Relaxed surfaces of Sc6GeS3 (P21/m)

Miller indices refer to the conventional cell with roughly a = 10.8 Å, b = 3.7 Å, c = 11.0 Å, beta = 115.0°. A slab's termination, or an adsorbate's site, needn't be the most stable one. Unless it was free, the lattice is the bulk crystal's, which may come from another functional.

A (100) slab (4 Ge, 12 S and 24 Sc atoms), relaxed in r2SCAN:
40
Lattice="3.7026 0 0 0 10.9717 0 0 0 33.5218" pbc="T T F"
S 2.777 1.962 7.723
Sc 2.777 4.348 8.082
S 0.926 8.926 8.487
Sc 2.777 10.631 8.513
Sc 2.777 7.367 9.396
Sc 0.926 2.159 9.624
Ge 0.926 5.289 9.704
Sc 0.926 9.927 11.017
Sc 2.777 4.3 11.481
S 2.777 8.348 11.668
S 0.926 2.671 12.11
Sc 0.926 6.735 12.297
Sc 2.777 1.123 12.758
Ge 2.777 5.759 14.039
Sc 2.777 8.927 14.086
Sc 0.926 3.724 14.372
S 2.777 2.118 15.218
S 0.926 9.092 15.837
Sc 0.926 6.533 15.906
Sc 0.926 0.66 16.297
Sc 2.777 3.889 17.225
Sc 2.777 8.988 17.616
S 2.777 6.429 17.685
S 0.926 2.431 18.304
Sc 2.777 0.825 19.15
Sc 0.926 6.594 19.435
Ge 0.926 9.762 19.483
Sc 0.926 3.426 20.764
Sc 2.777 8.786 21.225
S 2.777 1.878 21.412
S 0.926 7.173 21.854
Sc 0.926 0.249 22.041
Sc 2.777 5.594 22.505
Ge 2.777 10.232 23.818
Sc 2.777 2.39 23.898
Sc 0.926 8.154 24.125
Sc 0.926 4.89 25.009
S 2.777 6.595 25.035
Sc 0.926 0.201 25.44
S 0.926 2.588 25.799

A (112) slab (8 Ge, 24 S and 48 Sc atoms), relaxed in r2SCAN:
80
Lattice="11.3901 0 0 -1.975 13.0887 0 0 0 25.729" pbc="T T F"
S 6.873 11.81 7.871
S 0.183 12.614 8.074
Sc 9.103 12.935 8.131
Ge 9.359 8.088 8.403
Sc 4.921 10.36 8.547
Sc -0.325 10.185 8.595
S 5.214 1.458 8.677
Sc 2.664 1.918 8.681
Ge 2.356 9.448 8.781
S 8.511 2.874 8.889
Sc 9.32 5.339 8.898
Sc 0.696 7.263 9.036
Sc 6.07 3.808 9.145
S 0.41 4.704 9.06
Sc 2.464 12.166 9.074
Sc 7.566 0.482 9.239
Sc 6.923 7.331 9.464
S 4.716 5.896 9.638
Sc 10.974 2.442 9.777
Sc 8.059 10.599 9.964
Sc 2.579 4.623 10.491
S 5.884 9.367 10.582
Sc -0.426 12.918 10.712
Sc 3.798 7.943 10.847
S -1.022 10.496 11.021
Sc 9.892 7.998 11.132
Ge 8.172 5.843 11.295
Sc 4.81 1.765 11.368
Sc 8.031 3.106 11.546
Sc 1.371 9.924 11.478
S 2.047 12.397 11.529
Ge 1.277 7.14 11.639
S 7.27 0.689 11.728
Sc -0.435 5.042 11.735
Sc 4.544 11.327 11.68
Sc 5.619 5.1 12.08
S 10.377 2.583 12.167
Sc 9.788 0.147 12.253
S 3.576 3.64 12.574
Sc 6.856 8.36 12.731
Sc 1.356 2.453 12.998
S 4.635 7.172 13.156
Sc -1.576 10.666 13.476
Sc 2.593 5.712 13.649
S 9.225 8.229 13.562
Sc 8.646 5.77 13.994
S 0.941 10.123 14.001
Sc 1.692 12.574 14.049
Ge 6.935 3.672 14.09
Sc 0.181 7.706 14.183
S 4.189 11.504 14.2
Sc 6.84 0.889 14.251
Ge 0.039 4.969 14.434
Sc 3.401 9.047 14.361
Sc 9.71 2.814 14.597
S 9.234 0.316 14.708
Sc 4.413 2.869 14.882
Sc 6.662 10.983 15.017
S 2.327 1.445 15.147
Sc 5.632 6.189 15.238
Sc 0.152 0.213 15.765
Sc 8.627 8.371 15.952
S 3.496 4.916 16.091
Sc 1.289 3.481 16.265
Sc 0.646 10.33 16.49
Sc 2.141 7.004 16.584
Sc 7.516 3.55 16.693
S 7.802 6.108 16.669
Sc 3.773 11.735 16.655
Sc 10.281 5.474 16.831
S -0.3 7.939 16.84
Ge 5.855 1.365 16.948
Sc 5.547 8.894 17.048
Sc 8.537 0.627 17.134
S 2.998 9.355 17.052
Sc 3.291 0.452 17.182
Ge 10.243 2.725 17.326
Sc 8.523 10.966 17.598
S 6.054 11.287 17.655
S -0.636 12.091 17.858

A (111) slab (8 Ge, 24 S and 48 Sc atoms), relaxed in r2SCAN:
80
Lattice="11.3901 0 0 -3.1786 11.1349 0 0 0 27.656" pbc="T T F"
Ge 9.21 7.079 7.333
Sc 0.347 6.326 8.084
Sc 9.255 4.569 8.441
Sc 6.855 6.726 8.558
Sc 8.124 9.728 8.578
S 0.363 3.864 8.691
S 5.713 8.956 8.935
Sc 2.738 1.177 8.999
S 8.436 2.152 8.959
Sc 5.979 3.111 9.02
S 4.695 5.329 9.018
S -0.837 9.852 9.087
S 5.258 0.694 9.161
Sc -0.503 1.785 9.846
Sc 4.478 11.002 9.896
Sc 2.581 4.266 10.045
Sc 3.888 7.564 10.01
Sc -1.554 7.589 10.086
Sc 1.382 9.611 10.121
Ge 1.297 6.902 10.535
Ge 8.11 5.597 10.645
Sc -0.457 4.88 11.174
Sc 6.862 8.429 11.381
Sc -1.652 10.722 11.434
Sc 8.001 2.991 11.487
Sc 5.598 5.09 11.59
Sc 4.827 1.661 11.662
S 10.372 2.581 12.135
S 7.27 0.698 12.246
S 3.546 3.772 12.319
S 4.724 7.358 12.35
S -2.209 8.486 12.399
S 0.847 10.458 12.411
Sc 3.36 9.478 12.832
Sc 9.756 0.291 12.933
Sc 2.608 6.035 12.941
Sc 1.343 2.698 13.001
Sc 0.172 8.076 13.016
Sc 8.678 6.145 13.235
Ge 6.941 4.128 13.847
Ge 0.067 5.432 13.809
Sc 9.72 3.415 14.421
Sc 6.836 1.484 14.64
Sc 4.4 3.525 14.715
Sc 5.665 6.862 14.655
Sc 8.642 9.269 14.723
Sc 3.648 0.082 14.824
S 2.982 10.237 15.245
S 9.217 1.074 15.257
S 2.284 2.202 15.306
S 3.462 5.789 15.337
S -0.262 8.862 15.41
S 8.026 6.979 15.521
Sc 2.181 7.899 15.994
Sc 1.41 4.47 16.066
Sc -0.993 6.569 16.169
Sc 5.481 9.973 16.222
Sc 0.146 1.132 16.275
Sc 7.465 4.68 16.482
Ge -1.102 3.963 17.011
Ge 5.711 2.658 17.121
Sc 2.447 11.084 17.535
Sc 3.12 1.996 17.646
Sc 8.562 1.971 17.57
Sc 4.427 5.294 17.611
Sc 7.511 7.775 17.81
Sc -0.648 9.692 17.76
S 1.75 8.866 18.495
S 2.313 4.231 18.638
Sc 1.029 6.449 18.636
S 4.666 10.843 18.569
S 1.295 0.604 18.721
S -1.428 7.408 18.697
Sc 4.269 8.383 18.657
S 6.645 5.696 18.965
Sc 0.153 2.834 19.098
Sc 7.095 10.967 19.078
Sc 9.143 4.991 19.215
Sc 6.661 3.234 19.572
Ge 9.187 2.481 20.323

A (10-3) slab (6 Ge, 18 S and 36 Sc atoms), relaxed in r2SCAN:
60
Lattice="3.7026 0 0 0 29.4129 0 0 0 25.4875" pbc="T T F"
Sc 2.777 1.647 7.582
Sc 0.926 4.378 7.943
Sc 2.777 19.221 8.018
S 2.777 28.627 7.968
Sc 2.777 7.346 8.285
S 0.926 24.665 8.332
Sc 2.777 22.924 8.494
Ge 0.926 20.904 8.918
Sc 2.777 26.3 8.92
S 0.926 2.12 9.241
S 2.777 12.835 9.284
Ge 2.777 16.648 9.257
S 2.777 5.191 9.475
S 0.926 8.532 9.589
Sc 0.926 14.698 9.625
Sc 0.926 11.139 9.756
Sc 0.926 29.015 9.754
Sc 0.926 18.357 10.31
Sc 2.777 2.989 10.767
Sc 0.926 6.261 10.885
Sc 2.777 21.109 11.028
Sc 0.926 24.111 11.095
Sc 2.777 9.03 11.421
Sc 2.777 12.74 11.923
Sc 2.777 27.174 11.934
S 2.777 18.805 12.03
S 0.926 14.542 12.173
Sc 2.777 16.287 12.237
Ge 0.926 10.732 12.536
S 0.926 21.911 12.644
S 2.777 24.782 12.843
Ge 2.777 6.547 12.951
Sc 0.926 0.993 13.25
S 2.777 2.737 13.315
S 0.926 27.887 13.457
Sc 0.926 4.54 13.565
Sc 0.926 19.519 13.553
Sc 0.926 8.249 14.066
Sc 2.777 22.581 14.393
Sc 0.926 25.583 14.459
Sc 2.777 11.018 14.603
Sc 0.926 14.291 14.721
Sc 2.777 28.335 15.178
Sc 2.777 6.14 15.732
Sc 2.777 17.677 15.734
Sc 2.777 2.581 15.862
S 2.777 8.747 15.899
S 0.926 12.088 16.012
Ge 0.926 0.632 16.231
S 0.926 4.444 16.203
S 2.777 15.159 16.247
Sc 0.926 20.392 16.568
Ge 2.777 25.788 16.57
Sc 0.926 23.769 16.994
Sc 0.926 9.934 17.202
S 2.777 22.028 17.156
Sc 2.777 12.901 17.544
S 0.926 18.065 17.52
Sc 0.926 27.472 17.469
Sc 0.926 15.633 17.906

A (211) slab (8 Ge, 24 S and 48 Sc atoms), relaxed in r2SCAN:
80
Lattice="11.5797 0 0 1.9426 12.9262 0 0 0 25.1173" pbc="T T F"
S 3.053 6.173 7.582
Ge 10.758 9.463 7.756
Sc 12.267 7.193 7.975
Sc 5.561 6.991 8.082
S 8.191 1.769 8.238
S 3.768 2.474 8.327
Sc 10.915 12.167 8.353
Sc 5.762 0.888 8.452
Sc 8.244 10.527 8.526
S 13.358 12.813 8.646
Sc 1.866 4.103 8.693
Sc 7.96 4.299 8.687
Ge 10.736 4.967 8.763
S 6.034 11.919 8.87
Sc 9.192 7.264 9.044
Sc 2.002 10.295 8.974
Sc 10.622 2.25 9.15
Sc 2.175 0.663 9.381
S 7.055 8.543 9.46
Sc 3.468 6.925 10.022
S 1.392 8.191 10.131
Sc 5.075 9.846 10.226
Sc 10.924 9.522 10.58
Ge 9.435 11.799 10.576
Sc 4.592 3.129 10.728
Sc 7.72 1.591 10.908
S 6.981 4.022 11.009
S 2.565 4.737 10.977
Sc 6.599 6.551 11.091
Sc 11.999 6.168 11.181
Sc 12.517 12.445 11.282
Sc 6.974 12.745 11.3
S 10.128 2.011 11.595
Sc 9.429 4.451 11.567
S 3.007 1.288 11.663
Ge 9.489 7.201 11.741
Sc 0.963 2.818 11.828
Sc 8.037 9.487 11.779
Sc 2.337 9.128 12.266
S 5.945 10.759 12.374
S 11.888 10.495 12.743
Sc 3.916 12.127 12.852
Sc 3.347 5.51 13.29
Sc 9.796 11.767 13.338
Ge 6.401 1.127 13.376
S 5.762 6.317 13.522
S 1.304 7.04 13.454
Sc 6.462 3.877 13.551
Sc 10.859 8.51 13.817
Sc 5.315 8.809 13.835
Sc 3.891 2.16 13.936
Sc 9.291 1.777 14.027
S 1.746 3.591 14.14
S 8.909 4.306 14.109
Sc 8.171 6.737 14.209
Sc 11.298 5.199 14.389
Ge 8.398 9.456 14.542
Sc 6.908 11.732 14.537
Sc 12.758 11.408 14.891
S 2.918 0.137 14.987
Sc 0.843 1.403 15.095
Sc 2.136 7.665 15.736
S 10.778 12.711 15.657
Sc 5.268 6.078 15.967
Sc 6.698 1.064 16.073
Sc 4.251 10.96 16.143
S 11.799 9.335 16.248
Ge 5.154 3.361 16.354
Sc 7.93 4.029 16.431
Sc 2.444 4.225 16.425
S 4.475 8.442 16.471
Sc 9.589 10.727 16.592
Sc 10.128 7.44 16.665
S 12.122 5.854 16.79
Sc 6.918 9.088 16.764
S 7.699 6.559 16.879
Sc 10.33 1.337 17.035
Sc 3.623 1.136 17.143
Ge 7.075 11.791 17.361
S 1.257 2.156 17.535

A (20-1) slab (4 Ge, 12 S and 24 Sc atoms), relaxed in r2SCAN:
40
Lattice="3.7026 0 0 0 19.9471 0 0 0 25.3101" pbc="T T F"
S 2.777 3.753 7.503
S 2.777 17.523 7.904
Sc 0.926 15.776 8.223
Sc 2.777 5.98 8.634
S 2.777 10.497 8.558
Sc 0.926 12.267 8.67
Sc 0.926 2.808 8.829
Sc 0.926 19.012 8.832
Sc 0.926 8.762 9.136
Ge 2.777 14.179 9.347
Ge 0.926 5.765 10.628
Sc 2.777 17.004 10.635
Sc 2.777 0.518 11.11
Sc 2.777 11.186 11.19
S 0.926 2.234 11.273
Sc 0.926 14.066 11.362
Sc 2.777 3.978 11.637
Sc 2.777 7.565 11.569
S 0.926 9.402 11.645
S 0.926 16.399 12.412
S 2.777 13.115 12.898
S 2.777 0.166 13.665
Sc 0.926 2.002 13.741
Sc 0.926 5.59 13.673
Sc 2.777 15.449 13.948
S 2.777 7.334 14.037
Sc 0.926 18.328 14.12
Sc 0.926 9.05 14.2
Ge 2.777 3.803 14.682
Sc 0.926 12.511 14.675
Ge 0.926 15.336 15.963
Sc 2.777 0.805 16.174
Sc 2.777 6.76 16.481
Sc 2.777 10.503 16.478
Sc 2.777 17.247 16.64
Sc 0.926 3.588 16.676
S 0.926 19.018 16.752
Sc 2.777 13.738 17.087
S 0.926 11.992 17.407
S 0.926 5.815 17.807

A (31-1) slab (8 Ge, 24 S and 48 Sc atoms), relaxed in r2SCAN:
80
Lattice="11.5797 0 0 -3.7175 13.3264 0 0 0 26.8626" pbc="T T F"
S 2.28 2.545 7.582
S 4.573 11.955 8.375
S -0.985 5.214 8.948
Sc 4.361 2.867 8.994
Sc 1.346 4.316 9.072
Ge 0.596 10.033 9.073
Sc 1.372 1.022 9.367
Sc 9.894 2.824 9.434
Sc -0.398 7.63 9.542
Sc 0.547 12.672 9.479
Sc 7.285 0.575 9.621
Ge 6.992 3.282 9.765
S 8.733 8.271 9.805
Sc 8.315 5.712 9.902
Sc 6.505 12.234 9.935
S 3.521 5.024 9.989
Sc 3.234 10.567 9.975
Sc -1.955 10.701 9.996
S 3.409 1.4 10.732
S 9.345 0.982 10.988
Sc 6.551 8.436 11.128
Sc 5.598 5.148 11.44
Sc 2.524 6.847 11.448
S 5.427 10.667 11.647
Sc -0.553 5.013 11.714
Ge 2.102 12.366 11.655
Sc 2.541 3.409 11.938
Sc 0.763 9.95 11.883
Sc 5.548 1.751 11.98
S 0.177 7.447 11.957
Sc 8.416 3.023 12.19
Sc -0.197 1.404 12.37
Sc -2.162 8.145 12.426
Sc -0.879 13.029 12.443
S -1.636 10.624 12.511
Ge 8.092 5.735 12.558
S 4.737 7.322 12.613
Sc 4.606 12.876 12.714
S 4.633 3.749 13.267
Sc 7.515 10.889 13.349
Sc 3.899 9.601 13.514
S 10.498 3.415 13.596
Sc 6.808 7.614 14.149
S 6.677 13.167 14.25
Ge 7.04 1.428 14.304
Sc 0.713 7.46 14.419
S 1.47 9.865 14.351
Sc 1.996 12.344 14.437
Sc 3.749 5.759 14.492
Sc 6.715 4.14 14.673
Sc 1.011 3.754 14.925
Sc 9.583 5.412 14.883
S -0.343 13.043 14.906
Sc -0.929 10.539 14.98
Sc 4.105 2.15 15.149
Ge 9.311 8.123 15.208
S 5.987 9.822 15.216
Sc 1.028 0.316 15.414
Sc 9.533 2.015 15.423
Sc 4.863 12.053 15.735
S 5.787 6.181 15.875
S 0.143 5.763 16.13
S 0.03 2.139 16.874
Sc 4.909 8.255 16.927
Sc 1.789 9.789 16.867
Sc 8.179 9.922 16.887
Sc 6.816 1.451 16.961
Ge 8.139 3.881 17.097
S 2.681 12.218 17.058
Sc 7.846 6.588 17.241
Sc 0.232 12.859 17.32
Sc 5.237 4.34 17.429
Sc -0.713 7.817 17.384
Sc 2.18 6.141 17.496
Sc 2.205 2.847 17.791
Ge -0.762 10.457 17.79
S 4.536 1.949 17.915
Sc -0.809 4.296 17.868
S 6.841 8.534 18.488
S 1.272 4.618 19.281
